Relaxed crystal structures

Sr2CrReO6 (I4/m), relaxed in r2SCAN+U:
{"group": "I4/m", "cell": {"a": 5.522, "c": 7.831}, "sites": [["Sr", "4d", 0, 0.5, 0.25], ["Cr", "2a", 0, 0, 0], ["Re", "2b", 0, 0, 0.5], ["O", "4e", 0, 0, 0.2509], ["O", "8h", 0.2671, 0.2346, 0]]}

Fe2CrO4 (Imma), relaxed in r2SCAN+U:
{"group": "Imma", "cell": {"a": 5.949, "b": 5.853, "c": 8.508}, "sites": [["Fe", "4e", 0, 0.25, 0.1159], ["Fe", "4b", 0, 0, 0.5], ["Cr", "4d", 0.25, 0.25, 0.75], ["O", "8h", 0, 0.9804, 0.248], ["O", "8i", 0.2537, 0.25, 0.9838]]}

Sr2CrMoO6 (P21/c), relaxed in r2SCAN+U:
{"group": "P2_1/n", "cell": {"a": 5.544, "b": 5.517, "c": 7.887, "beta": 89.86}, "sites": [["Sr", "4e", 0.9996, 0.0035, 0.2492], ["Cr", "2c", 0.5, 0, 0.5], ["Mo", "2b", 0.5, 0, 0], ["O", "4e", 0.034, 0.5007, 0.2489], ["O", "4e", 0.7383, 0.2505, 0.0161], ["O", "4e", 0.242, 0.2457, 0.9814]]}

Fe3CrO6 (R-3), relaxed in r2SCAN+U:
{"group": "R-3", "cell": {"a": 5.039, "c": 27.397}, "sites": [["Cr", "6c", 0, 0, 0.327], ["Fe", "6c", 0, 0, 0.4281], ["Fe", "6c", 0, 0, 0.071], ["Fe", "6c", 0, 0, 0.1775], ["O", "18f", 0.6957, 0.0009, 0.1247], ["O", "18f", 0.3021, -0.0055, 0.3737]]}

NiCr2O4 (I41/amd), relaxed in r2SCAN+U:
{"group": "I4_1/amd", "origin": 2, "cell": {"a": 5.759, "c": 8.658}, "sites": [["Ni", "4b", 0, 0.25, 0.375], ["Cr", "8c", 0, 0, 0], ["O", "16h", 0, 0.5133, 0.2298]]}

Sr2CrTcO6 (C2/m), relaxed in r2SCAN+U:
{"group": "C2/m", "cell": {"a": 9.548, "b": 5.511, "c": 5.521, "beta": 125.32}, "sites": [["Sr", "4i", 0.2501, 0, 0.7499], ["Cr", "2a", 0, 0, 0], ["Tc", "2d", 0, 0.5, 0.5], ["O", "4i", 0.2508, 0, 0.2297], ["O", "8j", 0.0106, 0.2508, 0.2615]]}
